Relaxed point defects in Y2TeSe2 (Pnma)

Each is one defect in a periodic cell, named by the atoms that it adds and removes. Nearby atoms may have rearranged, and its site needn't be the most stable one. Unless it was free, the lattice is the bulk crystal's, which may come from another functional.

One Se vacancy (Se23Te12Y24, charge +2), relaxed in r2SCAN+rVV10:
59
Lattice="-11.2741 0 0 0 0 -11.3449 0 -12.3798 0" pbc="T T T"
Y -9.074 -9.262 -11.25
Y -9.026 -5.156 -11.159
Y -9.072 -1.056 -11.246
Se -4.316 -9.355 -10.748
Se -4.313 -5.157 -10.709
Se -4.314 -0.959 -10.748
Te -0.619 -5.162 -9.952
Te -0.71 -9.34 -9.925
Te -0.712 -0.98 -9.929
Y -5.923 -11.351 -9.488
Y -5.755 -7.247 -9.326
Y -5.755 -3.073 -9.325
Se -8.71 -11.342 -9.223
Se -8.731 -7.255 -9.136
Se -8.729 -3.051 -9.135
Y -11.142 -11.349 -7.854
Se -3.116 -7.28 -7.759
Y -0.186 -7.232 -7.754
Y -0.193 -3.081 -7.754
Se -3.115 -3.034 -7.757
Te -6.037 -9.386 -7.164
Te -6.143 -5.156 -7.164
Te -6.028 -0.922 -7.16
Se -9.946 -9.289 -6.378
Se -9.988 -5.157 -6.396
Se -9.942 -1.031 -6.381
Y -7.958 -7.216 -5.705
Y -3.332 -5.158 -5.736
Y -7.956 -3.101 -5.708
Y -7.927 -11.347 -5.574
Se -1.489 -11.341 -5.45
Y -3.37 -9.105 -5.483
Y -3.361 -1.207 -5.479
Se -1.264 -7.182 -5.051
Se -1.264 -3.134 -5.05
Te -5.149 -11.349 -4.23
Te -5.223 -7.159 -4.219
Te -5.223 -3.151 -4.222
Y -11.136 -9.281 -3.733
Y -11.07 -5.159 -3.682
Y -11.133 -1.04 -3.74
Se -8.228 -9.254 -3.57
Se -8.214 -5.162 -3.6
Se -8.23 -1.065 -3.571
Se -2.629 -9.263 -2.381
Se -2.63 -1.067 -2.38
Se -2.629 -5.165 -2.292
Y -5.616 -9.274 -2.058
Y -5.618 -1.035 -2.057
Y -5.585 -5.152 -1.991
Te -10.784 -11.355 -1.563
Te -10.759 -7.228 -1.476
Te -10.763 -3.083 -1.478
Se -7.097 -11.348 -0.742
Se -7.007 -7.23 -0.625
Se -7.005 -3.089 -0.625
Y -2.345 -11.349 -0.396
Y -2.329 -7.209 -0.268
Y -2.329 -3.113 -0.268

One Te vacancy (Se24Te11Y24, charge +2), relaxed in r2SCAN+rVV10:
59
Lattice="-11.2741 0 0 0 0 -11.3449 0 -12.3798 0" pbc="T T T"
Y -2.425 -11.353 -11.334
Y -8.944 -5.156 -11.306
Y -8.888 -9.177 -11.113
Y -8.888 -1.138 -11.124
Se -4.361 -9.295 -10.713
Se -4.297 -5.158 -10.704
Se -4.36 -1.025 -10.712
Te -0.483 -9.365 -10.02
Te -0.503 -5.165 -9.953
Te -0.481 -0.965 -10.027
Y -5.808 -11.354 -9.296
Y -5.731 -7.206 -9.294
Y -5.739 -3.116 -9.294
Se -8.731 -11.349 -9.167
Se -8.694 -7.166 -9.163
Se -8.696 -3.143 -9.166
Se -3.046 -11.348 -7.873
Se -3.049 -7.242 -7.899
Se -3.051 -3.079 -7.898
Y -0.113 -7.224 -7.758
Y -0.12 -3.095 -7.76
Y -0.118 -11.353 -7.701
Te -6.196 -9.283 -7.108
Te -6.188 -5.16 -7.082
Te -6.193 -1.033 -7.104
Se -9.967 -9.267 -6.346
Se -9.965 -5.158 -6.302
Se -9.965 -1.057 -6.345
Y -3.355 -9.288 -5.836
Y -3.351 -5.16 -5.822
Y -3.355 -1.033 -5.833
Y -7.975 -11.351 -5.531
Y -7.947 -7.232 -5.508
Y -7.948 -3.089 -5.511
Se -1.329 -7.205 -5.063
Se -1.329 -3.119 -5.066
Se -1.288 -11.349 -5
Te -5.112 -11.352 -4.242
Te -5.084 -7.247 -4.204
Te -5.088 -3.07 -4.21
Y -11.205 -9.194 -3.731
Y -11.212 -1.13 -3.733
Y -11.136 -5.163 -3.615
Se -8.2 -5.163 -3.455
Se -8.32 -9.367 -3.421
Se -8.325 -0.955 -3.417
Se -2.536 -5.163 -2.186
Se -2.45 -9.399 -2.127
Se -2.462 -0.936 -2.131
Y -5.52 -9.308 -2.035
Y -5.469 -5.156 -2.031
Y -5.513 -1.006 -2.035
Te -10.734 -7.266 -1.436
Te -10.736 -3.047 -1.441
Se -7.053 -11.353 -0.65
Se -6.916 -7.221 -0.638
Se -6.915 -3.102 -0.639
Y -2.294 -7.234 -0.128
Y -2.293 -3.096 -0.125

One Y vacancy (Se24Te12Y23, charge -3), loosely relaxed in r2SCAN+rVV10:
59
Lattice="-11.2741 0 0 0 0 -11.3449 0 -12.3798 0" pbc="T T T"
Y -2.27 -11.343 -11.329
Y -8.962 -5.155 -11.314
Y -8.989 -9.313 -11.195
Y -8.986 -1 -11.195
Se -4.349 -9.272 -10.701
Se -4.317 -5.158 -10.7
Se -4.346 -1.043 -10.702
Te -0.49 -5.164 -9.897
Te -0.517 -9.35 -9.821
Te -0.52 -0.964 -9.834
Y -5.789 -11.353 -9.305
Y -5.781 -7.222 -9.315
Y -5.782 -3.101 -9.317
Se -8.623 -11.34 -9.161
Se -8.703 -7.183 -9.214
Se -8.701 -3.119 -9.213
Se -3.233 -11.347 -7.92
Se -3.075 -7.207 -7.881
Se -3.076 -3.109 -7.881
Y -0.108 -7.291 -7.705
Y -0.109 -3.02 -7.711
Te -6.189 -9.251 -7.103
Te -6.199 -5.157 -7.103
Te -6.188 -1.067 -7.1
Se -9.939 -9.224 -6.29
Se -9.962 -5.156 -6.303
Se -9.935 -1.096 -6.29
Y -3.302 -9.363 -5.896
Y -3.299 -0.957 -5.9
Y -3.336 -5.159 -5.812
Y -8.033 -11.351 -5.677
Y -7.973 -7.255 -5.511
Y -7.975 -3.062 -5.506
Se -1.324 -11.347 -5.029
Se -1.343 -7.223 -5.038
Se -1.342 -3.092 -5.041
Te -5.133 -11.355 -4.291
Te -5.077 -7.234 -4.241
Te -5.076 -3.082 -4.242
Y -11.156 -9.322 -3.694
Y -11.161 -0.999 -3.693
Y -11.162 -5.161 -3.642
Se -8.177 -9.33 -3.481
Se -8.202 -5.162 -3.455
Se -8.181 -0.991 -3.476
Se -2.553 -9.297 -2.116
Se -2.537 -5.167 -2.13
Se -2.551 -1.027 -2.115
Y -5.476 -9.299 -2.049
Y -5.459 -5.155 -2.041
Y -5.474 -1.013 -2.049
Te -10.741 -7.243 -1.464
Te -10.74 -3.069 -1.472
Te -10.753 -11.348 -1.432
Se -6.92 -11.351 -0.677
Se -6.931 -7.231 -0.659
Se -6.929 -3.093 -0.661
Y -2.251 -7.276 -0.037
Y -2.249 -3.046 -0.039

One interstitial Se atom (Se25Te12Y24, charge -2), loosely relaxed in r2SCAN+rVV10:
61
Lattice="-11.2741 0 0 0 0 -11.3449 0 -12.3798 0" pbc="T T T"
Y -9.043 -5.154 -11.084
Y -9.061 -9.287 -10.954
Y -9.054 -1.031 -10.957
Se -4.323 -5.153 -10.744
Se -4.297 -8.847 -10.601
Se -4.277 -1.444 -10.597
Te -0.65 -9.261 -9.881
Te -0.639 -5.164 -9.894
Te -0.642 -1.067 -9.876
Y -5.395 -11.341 -9.57
Y -5.825 -7.117 -9.25
Y -5.816 -3.189 -9.255
Se -8.751 -7.176 -8.984
Se -8.747 -3.136 -8.988
Se -8.799 -11.344 -8.933
Se -3.063 -11.342 -7.76
Y -0.199 -11.347 -7.691
Y -0.236 -7.198 -7.665
Y -0.232 -3.122 -7.666
Se -3.12 -7.166 -7.632
Se -3.118 -3.142 -7.638
Te -6.114 -9.318 -7.203
Te -6.108 -0.988 -7.206
Te -6.096 -5.157 -6.989
Se -10.04 -9.266 -6.33
Se -9.998 -5.163 -6.318
Se -10.038 -1.055 -6.331
Y -7.975 -11.347 -5.778
Y -7.96 -7.244 -5.706
Y -7.959 -3.063 -5.71
Y -3.339 -9.286 -5.63
Y -3.336 -1.036 -5.638
Y -3.289 -5.158 -5.535
Se -1.286 -11.349 -4.997
Se -1.25 -7.19 -4.981
Se -1.246 -3.123 -4.986
Te -5.217 -11.355 -4.288
Te -5.174 -7.238 -4.177
Te -5.18 -3.075 -4.177
Se -8.181 -9.28 -3.65
Y -11.095 -9.256 -3.632
Y -11.05 -5.161 -3.609
Se -8.184 -5.157 -3.61
Y -11.09 -1.064 -3.634
Se -8.176 -1.043 -3.649
Se -2.402 -9.155 -2.329
Se -2.628 -5.161 -2.321
Se -2.411 -1.183 -2.327
Y -5.695 -9.269 -1.995
Y -5.624 -5.153 -2.004
Y -5.67 -1.031 -1.988
Te -10.479 -11.35 -1.551
Te -10.673 -7.205 -1.384
Te -10.676 -3.103 -1.388
Se -4.394 -11.327 -0.919
Se -7.106 -7.178 -0.576
Se -7.094 -3.13 -0.577
Se -7.305 -11.357 -0.495
Y -1.87 -11.374 -0.405
Y -2.316 -7.19 -0.296
Y -2.314 -3.139 -0.283

One interstitial Se atom (Se25Te12Y24, charge -1, atomic moments summing to 0.7 μB), loosely relaxed in r2SCAN+rVV10:
61
Lattice="-11.2741 0 0 0 0 -11.3449 0 -12.3798 0" pbc="T T T"
Y -9.034 -9.283 -10.996
Y -9.006 -5.155 -11.04
Y -9.032 -1.031 -10.996
Se -4.3 -5.156 -10.726
Se -4.286 -9.103 -10.647
Se -4.285 -1.208 -10.647
Te -0.608 -5.164 -9.877
Te -0.596 -9.254 -9.838
Te -0.593 -1.059 -9.834
Y -5.634 -11.351 -9.379
Y -5.734 -7.179 -9.276
Y -5.732 -3.141 -9.272
Se -8.699 -7.201 -8.986
Se -8.702 -3.11 -8.988
Se -8.716 -11.342 -8.942
Se -3.071 -11.342 -7.783
Y -0.204 -11.345 -7.65
Se -3.103 -7.183 -7.686
Y -0.216 -7.193 -7.656
Se -3.103 -3.125 -7.69
Y -0.213 -3.121 -7.657
Te -6.108 -9.289 -7.144
Te -6.103 -5.165 -7.064
Te -6.112 -1.02 -7.142
Se -10.049 -9.269 -6.311
Se -10 -5.16 -6.306
Se -10.046 -1.052 -6.311
Y -8.019 -11.346 -5.782
Y -3.312 -9.27 -5.654
Y -7.974 -7.224 -5.701
Y -7.97 -3.092 -5.7
Y -3.314 -1.047 -5.664
Y -3.298 -5.159 -5.594
Se -1.309 -11.348 -4.963
Se -1.264 -7.192 -4.976
Se -1.265 -3.122 -4.979
Te -5.229 -11.349 -4.396
Te -5.173 -7.215 -4.221
Te -5.171 -3.095 -4.217
Y -11.109 -9.267 -3.592
Se -8.223 -9.298 -3.63
Y -11.065 -5.161 -3.595
Se -8.181 -5.16 -3.595
Y -11.111 -1.055 -3.593
Se -8.222 -1.025 -3.63
Se -2.414 -9.098 -2.298
Se -2.609 -5.16 -2.276
Se -2.418 -1.229 -2.289
Y -5.768 -9.216 -2.085
Y -5.762 -1.086 -2.082
Y -5.58 -5.153 -2.014
Se -4.338 -11.338 -1.453
Te -10.647 -11.352 -1.406
Te -10.652 -7.195 -1.371
Te -10.653 -3.117 -1.373
Se -7.046 -7.178 -0.564
Se -7.043 -3.138 -0.564
Se -7.218 -11.35 -0.517
Y -2.296 -7.215 -0.25
Y -2.293 -3.105 -0.241
Y -2.095 -11.353 -0.117

One interstitial Y atom (Se24Te12Y25, charge +3), loosely relaxed in r2SCAN+rVV10:
61
Lattice="-11.2741 0 0 0 0 -11.3449 0 -12.3798 0" pbc="T T T"
Y -8.974 -9.3 -11.226
Y -9.03 -5.134 -11.174
Y -9.031 -1.084 -11.172
Se -4.482 -9.286 -10.952
Se -4.296 -5.2 -10.745
Se -4.292 -1.01 -10.742
Te -0.576 -9.306 -9.971
Te -0.608 -5.207 -9.955
Te -0.608 -1.018 -9.954
Y -5.953 -11.49 -9.404
Y -5.953 -7.11 -9.405
Y -5.713 -3.112 -9.319
Se -8.741 -11.338 -9.126
Se -8.743 -7.253 -9.129
Se -8.687 -3.103 -9.107
Y -3.172 -9.299 -8.698
Y -0.174 -3.11 -7.763
Y -0.052 -11.418 -7.674
Y -0.048 -7.179 -7.678
Se -3.072 -3.107 -7.713
Se -3.011 -11.611 -7.577
Se -3.011 -6.974 -7.588
Te -5.936 -9.296 -7.216
Te -6.073 -5.165 -7.115
Te -6.072 -1.049 -7.116
Se -9.899 -9.3 -6.401
Se -9.933 -5.152 -6.371
Se -9.93 -1.071 -6.375
Y -7.909 -11.388 -5.693
Y -7.906 -7.205 -5.686
Y -7.945 -3.11 -5.697
Y -3.256 -5.058 -5.507
Y -3.256 -1.166 -5.504
Y -3.219 -9.308 -5.233
Se -1.181 -11.373 -4.981
Se -1.186 -7.226 -4.984
Se -1.168 -3.108 -5.025
Te -5.155 -11.416 -4.244
Te -5.148 -7.184 -4.245
Te -5.21 -3.112 -4.215
Y -10.997 -9.301 -3.679
Y -11.006 -5.164 -3.659
Y -11.001 -1.059 -3.662
Se -8.162 -9.3 -3.634
Se -8.16 -5.184 -3.586
Se -8.157 -1.04 -3.594
Se -2.596 -5.107 -2.354
Se -2.597 -1.127 -2.352
Se -2.585 -9.305 -2.329
Y -5.701 -9.296 -2.194
Y -5.588 -5.146 -2.026
Y -5.588 -1.063 -2.026
Te -10.684 -11.358 -1.46
Te -10.686 -7.242 -1.456
Te -10.722 -3.107 -1.435
Se -7.05 -11.371 -0.699
Se -7.054 -7.225 -0.702
Se -6.993 -3.107 -0.618
Y -2.278 -11.47 -0.455
Y -2.283 -7.134 -0.452
Y -2.295 -3.113 -0.214

Se in place of one Y atom (Se25Te12Y23, charge +1), loosely relaxed in r2SCAN+rVV10:
60
Lattice="-11.2741 0 0 0 0 -11.3449 0 -12.3798 0" pbc="T T T"
Y -8.982 -9.308 -11.182
Y -8.971 -5.16 -11.213
Y -8.979 -1.006 -11.173
Se -4.296 -9.269 -10.664
Se -4.356 -5.157 -10.748
Se -4.293 -1.051 -10.661
Te -0.524 -5.161 -9.963
Te -0.524 -9.283 -9.901
Te -0.525 -1.035 -9.904
Y -5.762 -11.352 -9.295
Y -5.766 -7.239 -9.301
Y -5.769 -3.098 -9.308
Se -8.718 -11.339 -9.19
Se -8.699 -7.203 -9.151
Se -8.697 -3.107 -9.143
Se -3.049 -11.348 -7.919
Se -3.091 -7.164 -7.906
Se -3.095 -3.152 -7.898
Y -0.008 -11.349 -7.663
Y -0.168 -7.213 -7.703
Y -0.172 -3.104 -7.701
Te -6.227 -9.34 -7.084
Te -6.159 -5.164 -7.117
Te -6.227 -0.968 -7.082
Se -10.01 -9.21 -6.291
Se -9.998 -5.16 -6.342
Se -10.014 -1.114 -6.296
Y -3.364 -9.225 -5.951
Y -3.363 -1.09 -5.955
Y -7.973 -7.214 -5.683
Y -3.361 -5.157 -5.738
Y -7.972 -3.107 -5.7
Se -1.412 -11.344 -5.061
Se -1.381 -7.206 -5.034
Se -1.381 -3.109 -5.031
Se -7.558 -11.357 -4.927
Te -5.143 -7.253 -4.254
Te -5.142 -3.057 -4.251
Te -4.998 -11.351 -4.178
Y -11.228 -9.31 -3.697
Y -11.15 -5.158 -3.67
Y -11.235 -1.008 -3.699
Se -8.203 -5.157 -3.576
Se -8.122 -9.366 -3.465
Se -8.122 -0.952 -3.477
Se -2.581 -9.334 -2.181
Se -2.563 -5.163 -2.2
Se -2.576 -0.995 -2.178
Y -5.518 -5.155 -2.083
Y -5.453 -9.235 -1.94
Y -5.452 -1.073 -1.935
Te -10.734 -11.351 -1.474
Te -10.69 -7.254 -1.511
Te -10.68 -3.051 -1.512
Se -6.977 -7.231 -0.668
Se -6.977 -3.083 -0.669
Se -6.907 -11.352 -0.636
Y -2.278 -11.35 -0.055
Y -2.289 -7.22 -0.131
Y -2.286 -3.102 -0.133

Se in place of one Y atom (Se25Te12Y23, charge -1), loosely relaxed in r2SCAN+rVV10:
60
Lattice="-11.2741 0 0 0 0 -11.3449 0 -12.3798 0" pbc="T T T"
Y -8.914 -9.34 -11.184
Y -8.963 -5.171 -11.183
Y -9.006 -1.034 -11.118
Se -4.316 -9.306 -10.701
Se -4.318 -5.151 -10.707
Se -4.314 -1.029 -10.748
Te -0.534 -9.354 -9.945
Te -0.523 -5.181 -9.872
Te -0.576 -0.973 -9.885
Y -5.824 -11.346 -9.394
Y -5.776 -7.232 -9.31
Y -5.74 -3.096 -9.315
Se -8.624 -11.348 -9.138
Se -8.703 -7.247 -9.146
Se -8.678 -3.111 -9.115
Se -3.1 -7.196 -7.87
Se -3.215 -11.499 -7.761
Se -3.077 -3.093 -7.789
Y -0.198 -7.317 -7.66
Y -0.144 -3.017 -7.709
Se -0.94 -10.427 -7.439
Te -6.148 -9.286 -7.132
Te -6.153 -5.153 -7.117
Te -6.065 -1.008 -7.127
Se -9.932 -9.304 -6.28
Se -9.996 -5.197 -6.327
Se -9.946 -1.071 -6.324
Y -3.294 -9.3 -5.839
Y -3.316 -5.164 -5.772
Y -7.987 -11.392 -5.695
Y -7.943 -7.224 -5.604
Y -7.982 -3.089 -5.63
Y -3.272 -1.082 -5.614
Se -1.32 -7.24 -4.994
Se -1.277 -3.142 -5.007
Se -1.333 -11.363 -4.908
Te -5.13 -11.347 -4.256
Te -5.098 -7.232 -4.242
Te -5.136 -3.131 -4.239
Y -11.027 -1.082 -3.682
Y -11.095 -9.295 -3.626
Y -11.112 -5.192 -3.622
Se -8.181 -9.299 -3.549
Se -8.194 -5.18 -3.521
Se -8.135 -1.038 -3.542
Se -2.557 -1.066 -2.275
Se -2.546 -9.272 -2.157
Se -2.55 -5.174 -2.169
Y -5.489 -9.293 -2.053
Y -5.526 -1.04 -2.065
Y -5.509 -5.165 -2.033
Te -10.689 -11.385 -1.458
Te -10.728 -7.268 -1.36
Te -10.695 -3.119 -1.437
Se -6.958 -11.36 -0.713
Se -6.95 -7.241 -0.644
Se -6.956 -3.102 -0.628
Y -2.274 -11.413 -0.216
Y -2.323 -7.21 -0.085
Y -2.236 -3.08 -0.122

Se in place of one Y atom (Se25Te12Y23, charge -3), loosely relaxed in r2SCAN+rVV10:
60
Lattice="-11.2741 0 0 0 0 -11.3449 0 -12.3798 0" pbc="T T T"
Y -2.313 -11.349 -11.305
Se -4.356 -9.287 -10.701
Se -4.321 -5.139 -10.687
Se -4.329 -1.021 -10.682
Te -0.474 -5.2 -9.963
Te -0.462 -9.293 -9.895
Te -0.474 -1.059 -9.898
Se -8.716 -11.333 -9.351
Y -5.849 -11.34 -9.29
Se -8.714 -7.205 -9.297
Y -5.795 -7.244 -9.27
Se -8.697 -3.156 -9.284
Y -5.803 -3.077 -9.299
Se -3.002 -11.347 -7.959
Se -3.028 -7.197 -7.912
Se -3.074 -3.123 -7.915
Y -11.193 -11.382 -7.67
Y -0.095 -7.241 -7.693
Y -0.182 -3.186 -7.716
Te -6.225 -9.303 -7.118
Te -6.181 -5.17 -7.105
Te -6.236 -1.005 -7.139
Se -9.988 -1.252 -6.46
Se -9.894 -9.213 -6.345
Se -9.935 -5.191 -6.318
Y -3.362 -9.314 -5.895
Y -3.381 -1 -5.902
Y -3.318 -5.169 -5.816
Y -7.948 -3.092 -5.644
Y -7.914 -7.261 -5.457
Se -1.319 -11.351 -5.099
Se -1.324 -7.267 -5.027
Se -1.365 -3.113 -5.033
Se -8.686 -11.603 -4.286
Te -5.07 -11.35 -4.252
Te -5.044 -7.213 -4.26
Te -5.093 -3.072 -4.277
Y -10.983 -9.416 -3.676
Y -11.167 -5.168 -3.665
Y -11.06 -0.951 -3.743
Se -8.202 -5.077 -3.473
Se -8.258 -1.305 -3.254
Se -8.214 -8.804 -3.18
Y -5.418 -9.293 -2.077
Se -2.507 -9.304 -2.098
Se -2.565 -5.162 -2.141
Y -5.324 -0.988 -2.052
Se -2.486 -1.041 -2.097
Y -5.435 -5.134 -2.048
Te -10.848 -7.209 -1.457
Te -10.823 -3.112 -1.465
Te -10.829 -11.377 -1.363
Se -6.896 -11.356 -0.727
Se -6.865 -3.07 -0.684
Se -6.829 -7.161 -0.614
Y -8.931 -9.238 -0.101
Y -2.329 -7.248 -0.029
Y -8.931 -5.163 -0.039
Y -2.305 -3.098 -0.017
Y -8.946 -1.05 -0.035

Se in place of one Y atom (Se25Te12Y23, charge -2, atomic moments summing to 0.7 μB), relaxed in r2SCAN+rVV10:
60
Lattice="-11.2741 0 0 0 0 -11.3449 0 -12.3798 0" pbc="T T T"
Y -2.294 -11.351 -11.297
Y -8.942 -1.035 -11.338
Se -4.334 -9.288 -10.69
Se -4.336 -5.146 -10.697
Se -4.313 -1.028 -10.68
Te -0.456 -9.286 -9.877
Te -0.476 -5.188 -9.95
Te -0.468 -1.064 -9.873
Se -8.71 -11.336 -9.308
Y -5.827 -11.348 -9.273
Se -8.707 -7.203 -9.28
Y -5.791 -7.248 -9.29
Se -8.696 -3.146 -9.267
Y -5.797 -3.081 -9.31
Se -3.012 -11.352 -7.954
Se -3.042 -7.195 -7.914
Se -3.073 -3.129 -7.914
Y -11.195 -11.37 -7.664
Y -0.115 -7.223 -7.692
Y -0.181 -3.172 -7.708
Te -6.228 -9.293 -7.123
Te -6.17 -5.174 -7.108
Te -6.232 -1.025 -7.14
Se -9.978 -1.246 -6.406
Se -9.911 -9.186 -6.325
Se -9.943 -5.188 -6.316
Y -3.374 -9.31 -5.903
Y -3.385 -1.01 -5.9
Y -3.327 -5.166 -5.813
Y -7.937 -3.106 -5.652
Y -7.918 -7.26 -5.512
Se -1.328 -11.353 -5.098
Se -1.347 -7.248 -5.03
Se -1.371 -3.107 -5.03
Se -8.712 -11.505 -4.444
Te -5.066 -7.228 -4.254
Te -5.096 -3.079 -4.269
Te -5.054 -11.35 -4.243
Y -11.07 -9.383 -3.68
Y -11.18 -5.168 -3.663
Y -11.097 -0.96 -3.721
Se -8.206 -5.119 -3.482
Se -8.232 -1.186 -3.301
Se -8.216 -9.001 -3.198
Y -5.382 -9.307 -2.058
Se -2.493 -9.309 -2.092
Se -2.565 -5.167 -2.14
Y -5.447 -5.141 -2.051
Se -2.477 -1.037 -2.097
Y -5.317 -0.988 -2.049
Te -10.815 -7.218 -1.463
Te -10.781 -3.095 -1.477
Te -10.795 -11.365 -1.398
Se -6.88 -11.361 -0.694
Se -6.859 -7.197 -0.656
Se -6.884 -3.055 -0.707
Y -8.929 -9.264 -0.049
Y -2.315 -7.238 -0.03
Y -8.93 -5.165 -0.016
Y -2.296 -3.1 -0.031

Te in place of one Y atom (Se24Te13Y23, charge +1), loosely relaxed in r2SCAN+rVV10:
60
Lattice="-11.2741 0 0 0 0 -11.3449 0 -12.3798 0" pbc="T T T"
Y -8.984 -9.303 -11.189
Y -8.982 -5.16 -11.198
Y -8.984 -1.01 -11.182
Se -4.303 -9.269 -10.671
Se -4.346 -5.158 -10.74
Se -4.297 -1.05 -10.668
Te -0.524 -9.278 -9.904
Te -0.54 -5.164 -9.95
Te -0.531 -1.033 -9.904
Y -5.759 -11.353 -9.318
Y -5.771 -7.227 -9.315
Y -5.773 -3.11 -9.322
Se -8.705 -11.339 -9.185
Se -8.701 -7.209 -9.143
Se -8.7 -3.101 -9.137
Se -3.049 -11.349 -7.886
Se -3.1 -7.18 -7.887
Se -3.102 -3.137 -7.878
Y -0.034 -11.345 -7.674
Y -0.173 -7.205 -7.709
Y -0.175 -3.109 -7.71
Te -6.191 -9.321 -7.097
Te -6.151 -5.163 -7.12
Te -6.188 -0.989 -7.095
Se -10.005 -9.204 -6.303
Se -9.997 -5.159 -6.339
Se -10.011 -1.114 -6.307
Y -3.334 -9.234 -5.896
Y -3.332 -1.084 -5.899
Y -7.973 -7.197 -5.671
Y -3.353 -5.157 -5.741
Y -7.972 -3.122 -5.686
Te -7.637 -11.353 -5.128
Se -1.369 -11.343 -5.051
Se -1.363 -7.204 -5.033
Se -1.362 -3.113 -5.03
Te -4.985 -11.354 -4.166
Te -5.138 -7.243 -4.25
Te -5.142 -3.068 -4.25
Y -11.202 -9.294 -3.683
Y -11.145 -5.161 -3.66
Y -11.209 -1.024 -3.684
Se -8.202 -5.157 -3.568
Se -8.152 -9.287 -3.457
Se -8.158 -1.034 -3.468
Se -2.579 -9.321 -2.186
Se -2.569 -5.163 -2.202
Se -2.575 -1.007 -2.18
Y -5.517 -5.155 -2.076
Y -5.464 -9.233 -1.952
Y -5.465 -1.078 -1.946
Te -10.731 -11.349 -1.475
Te -10.713 -7.239 -1.48
Te -10.702 -3.07 -1.484
Se -6.918 -11.352 -0.652
Se -6.975 -7.221 -0.658
Se -6.978 -3.096 -0.656
Y -2.277 -11.347 -0.078
Y -2.292 -7.219 -0.137
Y -2.288 -3.105 -0.136

Te in place of one Y atom (Se24Te13Y23, charge -1), relaxed in r2SCAN+rVV10:
60
Lattice="-11.2741 0 0 0 0 -11.3449 0 -12.3798 0" pbc="T T T"
Y -8.888 -9.33 -11.27
Y -8.954 -5.171 -11.2
Y -8.994 -1.029 -11.143
Se -4.302 -9.315 -10.695
Se -4.317 -5.15 -10.708
Se -4.314 -1.03 -10.743
Te -0.495 -9.292 -10.059
Te -0.513 -5.175 -9.882
Te -0.566 -0.993 -9.91
Y -5.839 -11.349 -9.39
Y -5.776 -7.24 -9.314
Y -5.741 -3.095 -9.315
Se -8.638 -11.326 -9.183
Se -8.702 -7.255 -9.186
Se -8.68 -3.108 -9.132
Se -3.1 -7.201 -7.884
Se -3.29 -11.512 -7.765
Se -3.075 -3.091 -7.808
Y -0.186 -7.308 -7.683
Y -0.129 -3.019 -7.719
Te -0.832 -10.534 -7.48
Te -6.154 -9.28 -7.118
Te -6.153 -5.164 -7.124
Te -6.102 -1.024 -7.12
Se -9.975 -5.196 -6.337
Se -9.937 -1.067 -6.32
Se -9.865 -9.268 -6.247
Y -3.305 -9.287 -5.841
Y -3.311 -5.168 -5.794
Y -7.967 -11.395 -5.643
Y -7.915 -7.207 -5.555
Y -7.976 -3.092 -5.631
Y -3.295 -1.094 -5.639
Se -1.309 -7.236 -5.014
Se -1.283 -3.139 -5.026
Se -1.362 -11.381 -4.852
Te -5.122 -11.346 -4.251
Te -5.129 -3.135 -4.25
Te -5.081 -7.23 -4.239
Y -11.031 -1.094 -3.684
Y -11.101 -9.288 -3.621
Y -11.112 -5.183 -3.645
Se -8.172 -9.295 -3.489
Se -8.189 -5.164 -3.508
Se -8.136 -1.056 -3.527
Se -2.556 -1.085 -2.261
Se -2.539 -9.264 -2.161
Se -2.549 -5.16 -2.183
Y -5.511 -1.049 -2.065
Y -5.471 -9.295 -2.048
Y -5.494 -5.16 -2.035
Te -10.689 -11.395 -1.48
Te -10.728 -7.241 -1.399
Te -10.694 -3.122 -1.445
Se -6.932 -11.372 -0.72
Se -6.923 -7.231 -0.653
Se -6.946 -3.105 -0.631
Y -2.269 -11.414 -0.221
Y -2.325 -7.189 -0.106
Y -2.242 -3.087 -0.12

Y in place of one Se atom (Se23Te12Y25, charge +3), loosely relaxed in r2SCAN+rVV10:
60
Lattice="-11.2741 0 0 0 0 -11.3449 0 -12.3798 0" pbc="T T T"
Y -8.943 -5.168 -11.33
Se -7.499 -11.346 -11.008
Se -4.242 -9.308 -10.789
Se -4.258 -1.007 -10.799
Se -4.297 -5.169 -10.698
Te -0.339 -9.458 -9.898
Te -0.476 -5.168 -9.919
Te -0.334 -0.845 -9.894
Y -5.773 -3.069 -9.351
Y -5.3 -11.342 -9.258
Se -8.712 -7.332 -9.29
Y -5.781 -7.254 -9.344
Se -8.715 -3.018 -9.308
Y -8.545 -11.337 -8.373
Se -3.071 -7.317 -7.971
Se -3.071 -3.007 -7.984
Y -0.077 -7.265 -7.795
Y -0.077 -3.049 -7.802
Se -3.098 -11.354 -7.735
Y -0.442 -11.343 -7.463
Te -6.352 -9.398 -7.153
Te -6.212 -5.157 -7.186
Te -6.344 -0.929 -7.167
Se -9.875 -9.468 -6.36
Se -9.911 -5.16 -6.427
Se -9.874 -0.838 -6.371
Y -3.318 -5.163 -6
Y -3.391 -9.249 -5.784
Y -3.395 -1.074 -5.798
Y -7.949 -7.161 -5.542
Y -7.942 -3.141 -5.529
Se -1.309 -7.247 -5.165
Se -1.307 -3.081 -5.179
Se -1.485 -11.356 -4.875
Y -7.953 -11.34 -4.926
Te -5.096 -7.184 -4.333
Te -5.083 -3.138 -4.335
Te -5.112 -11.355 -4.085
Y -11.174 -5.164 -3.807
Y -11.253 -9.262 -3.674
Y -11.253 -1.073 -3.681
Se -8.226 -5.155 -3.501
Se -8.192 -9.142 -3.277
Se -8.191 -1.17 -3.275
Se -2.529 -9.194 -2.24
Se -2.563 -5.161 -2.191
Se -2.517 -1.138 -2.23
Y -5.383 -9.135 -2.084
Y -5.381 -5.162 -2.062
Y -5.387 -1.191 -2.09
Te -10.703 -11.36 -1.59
Te -10.878 -7.11 -1.533
Te -10.853 -3.222 -1.537
Se -6.873 -7.16 -0.676
Se -6.865 -3.162 -0.677
Y -2.227 -11.352 -0.306
Y -9.024 -9.028 -0.314
Y -9.024 -1.296 -0.297
Y -2.291 -7.189 -0.044
Y -2.279 -3.128 -0.042
